Relaxed surfaces of Ga5Al7O16 (P63/mmc)

Miller indices refer to the conventional cell with roughly a = 5.7 Å, c = 21.3 Å. A slab's termination, or an adsorbate's site, needn't be the most stable one. Unless it was free, the lattice is the bulk crystal's, which may come from another functional.

A (0001) slab (14 Al, 10 Ga and 32 O atoms), relaxed in r2SCAN with the first 32 atoms held:
56
Lattice="5.6571 0 0 -2.8286 4.8992 0 0 0 34.3501" pbc="T T F"
O 0 1.493 11.225
O -1.536 4.153 11.225
O 1.536 4.153 11.225
Ga 0 3.266 11.797
Al 0 0 12.381
Ga 2.829 1.633 12.964
O 1.293 0.747 13.536
O 4.364 0.747 13.536
O 2.829 3.406 13.536
O 0 3.266 13.684
Al 0 1.63 14.812
Al -1.417 4.084 14.812
Al 1.417 4.084 14.812
O 0 0 15.609
O -1.379 2.47 15.681
O 1.379 2.47 15.681
O 0 4.859 15.681
Ga 2.829 1.633 16.559
Ga 0 3.266 17.791
Ga 2.829 1.633 19.024
O -1.379 2.47 19.902
O 1.379 2.47 19.902
O 0 4.859 19.902
O 0 0 19.974
Al 0 1.63 20.771
Al -1.417 4.084 20.771
Al 1.417 4.084 20.771
O 0 3.266 21.899
O 1.293 0.747 22.046
O 4.364 0.747 22.046
O 2.829 3.406 22.046
Ga 2.829 1.633 22.618
Ga 2.829 1.633 7.335
Ga 0 3.266 7.999
O 2.829 0.078 9.05
O 1.482 2.411 9.05
O 4.176 2.411 9.05
O 0 0 9.165
Al 1.409 0.813 9.953
Al 4.248 0.813 9.953
Al 2.829 3.273 9.953
O 2.829 1.633 11.089
Al 0 0 23.205
Ga 0 3.266 23.77
O 0 1.497 24.362
O -1.532 4.151 24.362
O 1.532 4.151 24.362
O 2.829 1.633 24.512
Al 1.412 0.815 25.645
Al 4.245 0.815 25.645
Al 2.829 3.269 25.645
O 0 0 26.427
O 2.829 0.057 26.506
O 1.464 2.421 26.506
O 4.193 2.421 26.506
Ga 0 3.266 27.167
